Relaxed structures: Fd-3m LaRu2(110) on R-3 MgTiO3(01-12)

2 cells of LaRu2(110) on 3 of MgTiO3(01-12), with [1-10] along [01-1-1]; the film is strained by +0.6% and −1.2% in the plane and +0.9% along its normal. The learned potential PET-MAD placed the film on the substrate, for up to three pairs of terminations. DFT then relaxed up to 6 Å on each side of the interface, with the rest of the substrate held and the rest of the film rigid, and the same atoms of each slab alone.

The interface (20 La, 30 Mg, 90 O, 40 Ru and 30 Ti atoms), relaxed in r2SCAN+rVV10:
210
Lattice="0 5.4458 0 -15.1338 0 0 0 0 44.8" pbc="T T F"
O -10.795 3.89 6.748
O -5.751 3.89 6.748
O -0.706 3.89 6.748
O -11.695 1.094 6.873
O -6.65 1.094 6.873
O -1.605 1.094 6.873
Mg -12.48 2.95 7.178
Mg -7.435 2.95 7.178
Mg -2.391 2.95 7.178
Ti -10.278 0.079 7.273
Ti -5.234 0.079 7.273
Ti -0.189 0.079 7.273
O -14.071 1.642 7.744
O -9.027 1.642 7.744
O -3.982 1.642 7.744
O -13.549 4.521 7.896
O -8.505 4.521 7.896
O -3.46 4.521 7.896
Ti -12.718 0.558 8.627
Ti -7.674 0.558 8.627
Ti -2.629 0.558 8.627
Mg -15.068 3.153 8.638
Mg -10.023 3.153 8.638
Mg -4.978 3.153 8.638
O -10.93 5.251 8.995
O -5.886 5.251 8.995
O -0.841 5.251 8.995
O -11.895 2.476 9.118
O -6.851 2.476 9.118
O -1.806 2.476 9.118
O -13.325 0.663 10.381
O -8.28 0.663 10.381
O -3.236 0.663 10.381
O -14.285 3.347 10.518
O -9.241 3.347 10.518
O -4.196 3.347 10.518
Ti -12.599 2.595 10.814
Ti -7.554 2.595 10.814
Ti -2.51 2.595 10.814
Mg -10.093 5.286 10.834
Mg -5.049 5.286 10.834
Mg -0.004 5.286 10.834
O -11.073 1.432 11.64
O -6.029 1.432 11.64
O -0.984 1.432 11.64
O -11.623 3.998 11.554
O -6.578 3.998 11.554
O -1.534 3.998 11.554
Mg -12.611 0.131 12.365
Mg -7.567 0.131 12.365
Mg -2.522 0.131 12.365
Ti -10.089 2.844 12.37
Ti -5.045 2.844 12.37
Ti 0 2.844 12.37
O -13.453 2.078 12.659
O -8.409 2.078 12.659
O -3.364 2.078 12.659
O -14.437 4.775 12.774
O -9.393 4.775 12.774
O -4.348 4.775 12.774
O -10.786 2.989 14.099
O -5.741 2.989 14.099
O -0.697 2.989 14.099
O -11.77 0.241 14.214
O -6.725 0.241 14.214
O -1.68 0.241 14.214
Mg -12.611 2.188 14.509
Mg -7.567 2.188 14.509
Mg -2.522 2.188 14.509
Ti -10.089 4.92 14.503
Ti -5.045 4.92 14.503
Ti 0 4.92 14.503
O -14.15 0.886 15.234
O -9.105 0.886 15.234
O -4.061 0.886 15.234
O -13.595 3.769 15.331
O -8.551 3.769 15.331
O -3.506 3.769 15.331
Mg -10.089 2.467 16.056
Mg -5.045 2.467 16.056
Mg 0 2.467 16.056
Ti -12.611 5.181 16.062
Ti -7.567 5.181 16.062
Ti -2.522 5.181 16.062
O -10.931 4.414 16.351
O -5.886 4.414 16.351
O -0.842 4.414 16.351
O -11.915 1.666 16.466
O -6.87 1.666 16.466
O -1.826 1.666 16.466
O -13.308 5.325 17.791
O -8.263 5.325 17.791
O -3.219 5.325 17.791
O -14.292 2.578 17.906
O -9.247 2.578 17.906
O -4.203 2.578 17.906
Ti -12.611 1.811 18.195
Ti -7.567 1.811 18.195
Ti -2.522 1.811 18.195
Mg -10.089 4.525 18.201
Mg -5.045 4.525 18.201
Mg 0 4.525 18.201
O -11.643 3.216 18.911
O -6.582 3.209 18.916
O -1.536 3.229 18.915
O -6.037 0.65 18.999
O -11.092 0.654 19.021
O -0.969 0.683 19.022
Ti -5.04 2.045 19.723
Ti -10.093 2.058 19.738
Mg -7.583 4.785 19.724
Ti -0.005 2.1 19.769
Mg -12.638 4.792 19.771
Mg -2.497 4.818 19.761
O -8.419 1.294 20.044
O -3.361 1.295 20.026
O -13.491 1.308 20.097
O -9.412 3.971 20.162
O -4.301 3.969 20.16
O -14.453 4.006 20.254
O -10.859 2.183 21.428
O -5.697 2.165 21.433
O -0.786 2.288 21.483
O -6.669 4.854 21.511
O -11.836 4.845 21.625
O -1.641 5.015 21.598
Mg -7.521 1.441 21.876
Mg -2.616 1.471 21.902
Ti -4.942 4.042 21.899
Ti -10.176 4.109 21.878
Mg -12.665 1.359 21.991
Ti -0.097 4.185 21.978
O -9.132 0.053 22.58
O -4.095 0.138 22.639
O -8.592 2.936 22.735
O -3.534 3.028 22.838
O -14.186 0.052 22.872
O -13.677 2.904 22.986
Mg -10.096 1.65 23.221
Mg -0.154 1.692 23.233
Ti -7.507 4.439 23.195
Mg -5.087 1.629 23.57
O -5.972 3.474 23.579
O -10.86 3.524 23.715
Ti -12.517 4.413 23.681
Ti -2.709 4.667 23.718
O -11.721 0.753 23.805
O -6.942 0.765 23.761
O -1.019 3.684 23.904
O -1.769 0.88 23.955
Ru -13.73 2.61 25.16
Ru -6.086 3.574 25.629
Ru -12.059 1.165 25.731
La -0.078 5.202 25.821
La -2.1 2.366 25.865
Ru -4.027 4.725 25.918
La -9.829 3.57 26.018
La -7.319 0.763 26.053
Ru -4.629 1.672 26.527
Ru -12.5 4.363 26.516
Ru -10.436 0.601 27.438
Ru -14.357 2.813 27.573
Ru -2.662 0.024 27.727
Ru -6.994 3.243 27.852
Ru -0.994 1.607 28.892
Ru -8.68 1.715 28.861
Ru -0.916 4.261 28.867
Ru -8.677 4.64 28.868
La -13.367 0.35 28.993
La -3.779 3.015 28.994
La -11.433 3.084 29.048
La -5.707 0.349 29.058
Ru -2.854 0.389 30.344
Ru -6.67 3.084 30.327
Ru -10.473 0.353 30.35
Ru -14.294 3.129 30.363
La -7.648 0.392 31.745
La -0.081 0.392 31.745
Ru -12.389 1.736 31.729
Ru -4.823 1.736 31.729
La -9.543 3.109 31.737
La -1.976 3.109 31.737
Ru -12.406 4.458 31.722
Ru -4.839 4.458 31.722
Ru -10.528 0.38 33.039
Ru -2.961 0.38 33.039
Ru -14.284 3.111 32.994
Ru -6.717 3.111 32.994
La -13.382 0.384 34.407
La -5.815 0.384 34.407
La -11.42 3.108 34.373
La -3.853 3.108 34.373
Ru -8.555 1.732 34.565
Ru -0.988 1.732 34.565
Ru -8.547 4.471 34.559
Ru -0.98 4.471 34.559
Ru -10.367 0.387 35.672
Ru -2.8 0.387 35.672
Ru -14.387 3.104 35.768
Ru -6.821 3.104 35.768
Ru -12.231 1.609 37.024
Ru -4.664 1.609 37.024
Ru -12.232 4.6 37.025
Ru -4.665 4.6 37.025
La -9.824 3.105 37.38
La -2.257 3.105 37.38
La -15.004 0.377 37.47
La -7.437 0.377 37.47
Ru -13.841 3.109 38.103
Ru -6.274 3.109 38.103

The strained slab of Fd-3m LaRu2(110) alone (20 La and 40 Ru atoms), relaxed in r2SCAN+rVV10:
60
Lattice="0 5.4458 0 -15.1338 0 0 0 0 25.92" pbc="T T F"
Ru -13.803 3.058 6.555
Ru -6.231 3.052 6.552
La -9.885 3.059 7.233
La -2.316 3.066 7.237
La -15.093 0.345 7.275
La -7.527 0.339 7.276
Ru -12.302 1.569 7.704
Ru -4.732 1.566 7.702
Ru -12.311 4.568 7.702
Ru -4.745 4.564 7.701
Ru -10.321 0.337 8.82
Ru -2.758 0.344 8.826
Ru -14.515 3.07 8.841
Ru -6.945 3.065 8.837
Ru -8.563 1.687 10.057
Ru -0.99 1.682 10.056
Ru -8.553 4.478 10.059
Ru -0.982 4.484 10.058
La -11.418 3.083 10.331
La -3.85 3.086 10.332
La -13.327 0.365 10.36
La -5.766 0.366 10.358
Ru -10.413 0.375 11.594
Ru -2.853 0.376 11.593
Ru -14.346 3.107 11.613
Ru -6.78 3.11 11.612
La -7.645 0.393 13.009
La -0.078 0.393 13.009
Ru -12.387 1.738 12.993
Ru -4.82 1.738 12.993
La -9.54 3.111 13.001
La -1.973 3.111 13.001
Ru -12.403 4.459 12.986
Ru -4.836 4.459 12.986
Ru -10.525 0.381 14.303
Ru -2.958 0.381 14.303
Ru -14.281 3.112 14.258
Ru -6.715 3.112 14.258
La -11.417 3.109 15.637
La -3.85 3.109 15.637
La -13.379 0.385 15.672
La -5.812 0.385 15.672
Ru -8.552 1.733 15.829
Ru -0.985 1.733 15.829
Ru -8.544 4.472 15.824
Ru -0.977 4.472 15.824
Ru -10.364 0.389 16.937
Ru -2.797 0.389 16.937
Ru -14.385 3.106 17.032
Ru -6.818 3.106 17.032
Ru -12.228 1.611 18.288
Ru -4.661 1.611 18.288
Ru -12.229 4.602 18.289
Ru -4.662 4.602 18.289
La -9.821 3.106 18.644
La -2.254 3.106 18.644
La -15.001 0.379 18.734
La -7.434 0.379 18.734
Ru -13.838 3.111 19.367
Ru -6.271 3.111 19.367

The interface (20 La, 30 Mg, 90 O, 40 Ru and 30 Ti atoms), relaxed in r2SCAN+rVV10:
210
Lattice="0 5.4458 0 -15.1338 0 0 0 0 44.8" pbc="T T F"
O -10.795 3.89 6.876
O -5.751 3.89 6.876
O -0.706 3.89 6.876
O -11.695 1.094 7.001
O -6.65 1.094 7.001
O -1.605 1.094 7.001
Mg -12.48 2.95 7.306
Mg -7.435 2.95 7.306
Mg -2.391 2.95 7.306
Ti -10.278 0.079 7.401
Ti -5.234 0.079 7.401
Ti -0.189 0.079 7.401
O -14.071 1.642 7.872
O -9.027 1.642 7.872
O -3.982 1.642 7.872
O -13.549 4.521 8.024
O -8.505 4.521 8.024
O -3.46 4.521 8.024
Ti -12.718 0.558 8.755
Ti -7.674 0.558 8.755
Ti -2.629 0.558 8.755
Mg -15.068 3.153 8.766
Mg -10.023 3.153 8.766
Mg -4.978 3.153 8.766
O -10.93 5.251 9.124
O -5.886 5.251 9.124
O -0.841 5.251 9.124
O -11.895 2.476 9.246
O -6.851 2.476 9.246
O -1.806 2.476 9.246
O -13.325 0.663 10.509
O -8.28 0.663 10.509
O -3.236 0.663 10.509
O -14.285 3.347 10.646
O -9.241 3.347 10.646
O -4.196 3.347 10.646
Ti -12.599 2.595 10.942
Ti -7.554 2.595 10.942
Ti -2.51 2.595 10.942
Mg -10.093 5.286 10.962
Mg -5.049 5.286 10.962
Mg -0.004 5.286 10.962
O -11.623 3.998 11.682
O -6.578 3.998 11.682
O -1.534 3.998 11.682
O -11.073 1.432 11.768
O -6.029 1.432 11.768
O -0.984 1.432 11.768
Mg -12.611 0.131 12.493
Mg -7.567 0.131 12.493
Mg -2.522 0.131 12.493
Ti -10.089 2.844 12.499
Ti -5.045 2.844 12.499
Ti 0 2.844 12.499
O -13.453 2.078 12.788
O -8.409 2.078 12.788
O -3.364 2.078 12.788
O -14.437 4.775 12.903
O -9.393 4.775 12.903
O -4.348 4.775 12.903
O -10.786 2.989 14.228
O -5.741 2.989 14.228
O -0.697 2.989 14.228
O -11.77 0.241 14.343
O -6.725 0.241 14.343
O -1.68 0.241 14.343
Mg -12.611 2.188 14.637
Mg -7.567 2.188 14.637
Mg -2.522 2.188 14.637
Ti -10.089 4.92 14.632
Ti -5.045 4.92 14.632
Ti 0 4.92 14.632
O -14.15 0.886 15.362
O -9.105 0.886 15.362
O -4.061 0.886 15.362
O -13.595 3.769 15.46
O -8.551 3.769 15.46
O -3.506 3.769 15.46
Mg -10.089 2.467 16.184
Mg -5.045 2.467 16.184
Mg 0 2.467 16.184
Ti -12.611 5.181 16.19
Ti -7.567 5.181 16.19
Ti -2.522 5.181 16.19
O -10.931 4.414 16.479
O -5.886 4.414 16.479
O -0.842 4.414 16.479
O -11.915 1.666 16.594
O -6.87 1.666 16.594
O -1.826 1.666 16.594
O -13.308 5.325 17.919
O -8.263 5.325 17.919
O -3.219 5.325 17.919
O -14.292 2.578 18.034
O -9.247 2.578 18.034
O -4.203 2.578 18.034
Ti -12.611 1.811 18.323
Ti -7.567 1.811 18.323
Ti -2.522 1.811 18.323
Mg -10.089 4.525 18.329
Mg -5.045 4.525 18.329
Mg 0 4.525 18.329
O -11.643 3.218 19.022
O -11.089 0.661 19.14
O -6.031 0.655 19.134
O -6.58 3.211 19.055
O -1.53 3.222 19.057
O -0.974 0.658 19.167
Ti -10.085 2.069 19.862
Ti -5.044 2.055 19.878
Ti -0.015 2.07 19.884
Mg -12.601 4.807 19.869
Mg -7.587 4.792 19.863
Mg -2.513 4.803 19.911
O -13.485 1.322 20.208
O -8.413 1.304 20.166
O -3.354 1.287 20.165
O -14.423 4.02 20.345
O -9.424 3.984 20.275
O -4.308 3.956 20.325
O -10.859 2.201 21.54
O -5.702 2.154 21.587
O -0.765 2.27 21.607
O -11.854 4.823 21.72
O -6.675 4.879 21.659
O -1.615 4.953 21.793
Mg -7.534 1.448 22.017
Mg -2.632 1.48 22.035
Ti -10.19 4.124 21.999
Mg -12.651 1.4 22.094
Ti -5.013 4.061 22.073
Ti -15.039 4.161 22.062
O -9.137 0.075 22.656
O -4.074 0.11 22.79
O -8.605 2.965 22.817
O -14.159 0.128 22.882
O -3.519 2.998 22.996
O -13.717 2.984 23.078
Mg -10.067 1.688 23.34
Mg -0.149 1.677 23.392
Ti -7.558 4.471 23.366
Ti -2.485 4.525 23.533
O -5.98 3.481 23.735
O -11.731 0.785 23.821
Mg -5.129 1.604 23.774
Ti -12.527 4.479 23.845
O -10.902 3.538 23.875
O -6.999 0.76 23.963
O -1.758 0.834 24.119
O -0.939 3.588 24.101
Ru -14.253 3.288 25.295
Ru -3.109 0.543 25.691
Ru -6.442 3.485 25.724
Ru -11.307 0.768 25.757
La -7.633 0.699 26.313
La -9.986 3.45 26.288
La -0.179 0.361 26.352
La -2.238 3.123 26.437
Ru -12.677 4.534 26.811
Ru -4.957 1.717 26.858
Ru -12.791 2.019 26.927
Ru -4.924 4.605 26.985
Ru -14.693 3.134 28.067
Ru -7.233 3.234 28.112
Ru -2.875 0.376 28.202
Ru -10.509 0.536 28.167
Ru -8.857 1.804 29.347
Ru -8.885 4.518 29.31
Ru -1.294 1.753 29.412
Ru -1.31 4.358 29.37
La -4.168 3.04 29.548
La -13.658 0.349 29.557
La -6.084 0.36 29.555
La -11.682 3.116 29.556
Ru -10.805 0.266 30.851
Ru -3.238 0.266 30.851
Ru -14.645 3.001 30.881
Ru -7.078 3.001 30.881
La -7.994 0.27 32.281
La -0.427 0.27 32.281
Ru -12.714 1.644 32.273
Ru -5.147 1.644 32.273
La -9.889 2.988 32.289
La -2.322 2.988 32.289
Ru -12.698 4.368 32.266
Ru -5.131 4.368 32.266
Ru -10.795 0.251 33.6
Ru -3.228 0.251 33.6
Ru -14.64 2.99 33.574
Ru -7.073 2.99 33.574
La -13.72 0.242 34.855
La -6.153 0.242 34.855
La -11.747 2.974 34.856
La -4.18 2.974 34.856
Ru -8.925 4.277 35.149
Ru -1.358 4.277 35.149
Ru -8.91 1.697 35.185
Ru -1.344 1.697 35.185
Ru -10.774 0.257 36.198
Ru -3.207 0.257 36.198
Ru -14.533 2.932 36.349
Ru -6.967 2.932 36.349
Ru -12.664 4.407 37.434
Ru -5.097 4.407 37.434
Ru -12.637 1.609 37.451
Ru -5.07 1.609 37.451
La -7.656 0.167 37.791
La -0.089 0.167 37.791
La -10.394 2.972 37.953
La -2.827 2.972 37.953

The strained slab of Fd-3m LaRu2(110) alone (20 La and 40 Ru atoms), relaxed in r2SCAN+rVV10:
60
Lattice="0 5.4458 0 -15.1338 0 0 0 0 25.6" pbc="T T F"
Ru -13.684 3.203 6.7
Ru -6.117 3.203 6.7
Ru -9.934 0.466 6.763
Ru -2.367 0.466 6.763
La -7.619 0.476 7.117
La -0.052 0.476 7.117
La -9.759 3.203 7.339
La -2.192 3.203 7.339
Ru -12.294 4.718 7.85
Ru -4.728 4.718 7.85
Ru -12.299 1.671 7.856
Ru -4.732 1.671 7.856
Ru -14.529 3.209 8.949
Ru -6.962 3.209 8.949
Ru -10.302 0.495 9.332
Ru -2.736 0.495 9.332
Ru -8.552 1.835 10.339
Ru -0.985 1.835 10.339
Ru -8.53 4.532 10.279
Ru -0.963 4.532 10.279
La -13.469 0.471 10.468
La -5.902 0.471 10.468
La -11.522 3.192 10.505
La -3.955 3.192 10.505
Ru -10.691 0.426 11.809
Ru -3.124 0.426 11.809
Ru -14.531 3.161 11.839
Ru -6.964 3.161 11.839
La -7.88 0.43 13.239
La -0.314 0.43 13.239
Ru -12.601 1.804 13.231
Ru -5.034 1.804 13.231
La -9.775 3.148 13.246
La -2.208 3.148 13.246
Ru -12.584 4.528 13.223
Ru -5.018 4.528 13.223
Ru -14.526 3.15 14.531
Ru -6.959 3.15 14.531
Ru -10.681 0.411 14.558
Ru -3.114 0.411 14.558
La -13.606 0.402 15.813
La -6.039 0.402 15.813
La -11.633 3.134 15.814
La -4.066 3.134 15.814
Ru -8.796 1.857 16.142
Ru -1.23 1.857 16.142
Ru -8.811 4.437 16.107
Ru -1.244 4.437 16.107
Ru -10.66 0.417 17.156
Ru -3.093 0.417 17.156
Ru -14.42 3.092 17.307
Ru -6.853 3.092 17.307
Ru -12.523 1.77 18.409
Ru -4.956 1.77 18.409
Ru -12.55 4.567 18.392
Ru -4.983 4.567 18.392
La -15.109 0.328 18.749
La -7.542 0.328 18.749
La -10.28 3.132 18.911
La -2.713 3.132 18.911

The interface (20 La, 30 Mg, 90 O, 40 Ru and 30 Ti atoms), relaxed in r2SCAN+rVV10:
210
Lattice="0 5.4458 0 -15.1338 0 0 0 0 44.8" pbc="T T F"
O -10.795 3.89 6.916
O -5.751 3.89 6.916
O -0.706 3.89 6.916
O -11.695 1.094 7.041
O -6.65 1.094 7.041
O -1.605 1.094 7.041
Mg -12.48 2.95 7.347
Mg -7.435 2.95 7.347
Mg -2.391 2.95 7.347
Ti -10.278 0.079 7.441
Ti -5.234 0.079 7.441
Ti -0.189 0.079 7.441
O -14.071 1.642 7.912
O -9.027 1.642 7.912
O -3.982 1.642 7.912
O -13.549 4.521 8.064
O -8.505 4.521 8.064
O -3.46 4.521 8.064
Ti -12.718 0.558 8.795
Ti -7.674 0.558 8.795
Ti -2.629 0.558 8.795
Mg -15.068 3.153 8.806
Mg -10.023 3.153 8.806
Mg -4.978 3.153 8.806
O -10.93 5.251 9.164
O -5.886 5.251 9.164
O -0.841 5.251 9.164
O -11.895 2.476 9.286
O -6.851 2.476 9.286
O -1.806 2.476 9.286
O -13.325 0.663 10.549
O -8.28 0.663 10.549
O -3.236 0.663 10.549
O -14.285 3.347 10.687
O -9.241 3.347 10.687
O -4.196 3.347 10.687
Ti -12.599 2.595 10.982
Ti -7.554 2.595 10.982
Ti -2.51 2.595 10.982
Mg -10.093 5.286 11.002
Mg -5.049 5.286 11.002
Mg -0.004 5.286 11.002
O -11.623 3.998 11.722
O -6.578 3.998 11.722
O -1.534 3.998 11.722
O -11.073 1.432 11.808
O -6.029 1.432 11.808
O -0.984 1.432 11.808
Mg -12.611 0.131 12.533
Mg -7.567 0.131 12.533
Mg -2.522 0.131 12.533
Ti -10.089 2.844 12.539
Ti -5.045 2.844 12.539
Ti 0 2.844 12.539
O -13.453 2.078 12.828
O -8.409 2.078 12.828
O -3.364 2.078 12.828
O -14.437 4.775 12.943
O -9.393 4.775 12.943
O -4.348 4.775 12.943
O -10.786 2.989 14.268
O -5.741 2.989 14.268
O -0.697 2.989 14.268
O -11.77 0.241 14.383
O -6.725 0.241 14.383
O -1.68 0.241 14.383
Mg -12.611 2.188 14.678
Mg -7.567 2.188 14.678
Mg -2.522 2.188 14.678
Ti -10.089 4.92 14.672
Ti -5.045 4.92 14.672
Ti 0 4.92 14.672
O -14.15 0.886 15.402
O -9.105 0.886 15.402
O -4.061 0.886 15.402
O -13.595 3.769 15.5
O -8.551 3.769 15.5
O -3.506 3.769 15.5
Mg -10.089 2.467 16.224
Mg -5.045 2.467 16.224
Mg 0 2.467 16.224
Ti -12.611 5.181 16.23
Ti -7.567 5.181 16.23
Ti -2.522 5.181 16.23
O -10.931 4.414 16.519
O -5.886 4.414 16.519
O -0.842 4.414 16.519
O -11.915 1.666 16.634
O -6.87 1.666 16.634
O -1.826 1.666 16.634
O -13.308 5.325 17.959
O -8.263 5.325 17.959
O -3.219 5.325 17.959
O -14.292 2.578 18.074
O -9.247 2.578 18.074
O -4.203 2.578 18.074
Ti -12.611 1.811 18.363
Ti -7.567 1.811 18.363
Ti -2.522 1.811 18.363
Mg -10.089 4.525 18.369
Mg -5.045 4.525 18.369
Mg 0 4.525 18.369
O -11.627 3.219 19.099
O -6.594 3.223 19.069
O -1.533 3.206 19.094
O -11.074 0.662 19.206
O -6.034 0.668 19.164
O -0.986 0.652 19.191
Ti -10.1 2.072 19.933
Ti -5.046 2.076 19.907
Ti -0.003 2.052 19.933
Mg -12.603 4.806 19.931
Mg -7.561 4.816 19.894
Mg -2.554 4.779 19.884
O -13.449 1.298 20.222
O -8.437 1.313 20.228
O -3.377 1.29 20.218
O -4.359 3.961 20.337
O -14.401 3.957 20.361
O -9.385 4.032 20.361
O -5.824 2.21 21.586
O -10.778 2.237 21.669
O -0.684 2.165 21.662
O -1.665 4.783 21.68
O -6.76 4.958 21.72
O -11.754 4.897 21.797
Mg -7.657 1.395 22.121
Mg -2.559 1.436 22.065
Mg -12.614 1.513 22.068
Ti -15.052 4.05 22.117
Ti -9.967 4.127 22.104
Ti -5.193 4.147 22.051
O -14.149 0.124 22.81
O -4.12 0.053 22.799
O -8.61 3.026 22.948
O -9.183 0.104 23.021
O -13.596 2.994 23.035
O -3.549 2.913 23.053
Mg -5.178 1.631 23.384
Ti -2.425 4.41 23.361
Ti -12.559 4.606 23.506
Mg -0.119 1.626 23.706
Mg -10.059 1.817 23.686
O -5.892 3.558 23.808
O -1.912 0.736 23.869
O -0.823 3.609 23.905
Ti -7.553 4.47 23.936
O -6.878 0.849 24.003
O -11.091 3.568 24.027
O -11.787 0.808 24.084
La -12.573 2.178 25.919
Ru -7.446 1.201 25.962
Ru -0.302 3.942 25.954
La -10.365 4.916 25.99
La -2.657 0.768 26.099
La -4.983 3.455 26.051
Ru -7.775 3.898 26.279
Ru -15.116 1.159 26.471
Ru -9.483 2.243 27.248
Ru -13.354 4.971 27.301
Ru -5.788 0.411 27.433
Ru -1.946 3.148 27.455
Ru -11.463 1.198 28.705
Ru -11.433 3.874 28.675
Ru -3.903 4.303 28.747
Ru -3.86 1.58 28.777
La -8.642 5.379 28.844
La -14.241 2.649 28.852
La -6.729 2.785 28.915
La -1.022 0.065 28.959
Ru -5.742 0.04 30.109
Ru -9.652 2.715 30.061
Ru -2.033 2.77 30.128
Ru -13.217 5.435 30.067
La -10.505 0.027 31.54
La -2.938 0.027 31.54
Ru -7.642 1.375 31.524
Ru -0.075 1.375 31.524
La -12.4 2.755 31.547
La -4.833 2.755 31.547
Ru -7.658 4.099 31.531
Ru -0.091 4.099 31.531
Ru -9.532 2.755 32.84
Ru -1.966 2.755 32.84
Ru -13.372 0.019 32.87
Ru -5.805 0.019 32.87
La -8.62 0.024 34.333
La -1.053 0.024 34.333
Ru -11.433 1.382 34.348
Ru -3.866 1.382 34.348
La -14.256 2.742 34.334
La -6.689 2.742 34.334
Ru -11.425 4.098 34.354
Ru -3.858 4.098 34.354
Ru -13.1 0.017 35.572
Ru -5.533 0.017 35.572
Ru -9.756 2.741 35.587
Ru -2.189 2.741 35.587
Ru -7.639 1.388 36.938
Ru -0.072 1.388 36.938
Ru -7.648 4.099 36.934
Ru -0.082 4.099 36.934
La -10.301 0.016 37.466
La -2.734 0.016 37.466
La -12.55 2.737 37.453
La -4.983 2.737 37.453
Ru -13.432 0.02 37.959
Ru -5.865 0.02 37.959
Ru -9.44 2.728 37.969
Ru -1.873 2.728 37.969

The strained slab of Fd-3m LaRu2(110) alone (20 La and 40 Ru atoms), relaxed in r2SCAN+rVV10:
60
Lattice="0 5.4458 0 -15.1338 0 0 0 0 25.6" pbc="T T F"
La -12.961 2.432 6.663
La -5.383 2.891 6.654
La -2.759 0.207 6.787
La -10.313 5.099 6.803
Ru -7.604 1.187 7.241
Ru -0.139 1.308 7.321
Ru -7.698 4.043 7.316
Ru -0.044 4.167 7.252
Ru -9.564 2.43 8.18
Ru -2.014 2.915 8.16
Ru -5.583 0.104 8.294
Ru -13.162 5.253 8.328
Ru -11.437 1.392 9.406
Ru -3.875 3.989 9.418
Ru -3.888 1.449 9.469
Ru -11.444 3.933 9.467
La -1.104 0.009 9.803
La -14.281 2.673 9.833
La -6.701 2.713 9.83
La -8.648 5.375 9.807
Ru -9.635 2.695 11.029
Ru -2.08 2.717 11.032
Ru -13.268 5.436 10.98
Ru -5.671 5.438 10.985
La -10.504 0.008 12.432
La -2.937 0.008 12.432
Ru -7.641 1.356 12.416
Ru -0.074 1.356 12.416
La -12.399 2.736 12.439
La -4.832 2.736 12.439
Ru -7.657 4.08 12.423
Ru -0.09 4.08 12.423
Ru -9.532 2.736 13.733
Ru -1.965 2.736 13.733
Ru -13.371 0 13.763
Ru -5.804 0 13.763
La -8.62 0.005 15.226
La -1.053 0.005 15.226
Ru -11.432 1.363 15.24
Ru -3.865 1.363 15.24
La -14.255 2.723 15.226
La -6.688 2.723 15.226
Ru -11.424 4.079 15.246
Ru -3.858 4.079 15.246
Ru -9.755 2.723 16.479
Ru -2.188 2.723 16.479
Ru -13.099 5.444 16.464
Ru -5.532 5.444 16.464
Ru -7.638 1.369 17.831
Ru -0.071 1.369 17.831
Ru -7.648 4.08 17.826
Ru -0.081 4.08 17.826
La -12.549 2.718 18.346
La -4.982 2.718 18.346
La -10.3 5.443 18.358
La -2.733 5.443 18.358
Ru -13.431 0.001 18.851
Ru -5.864 0.001 18.851
Ru -9.439 2.709 18.862
Ru -1.873 2.709 18.862
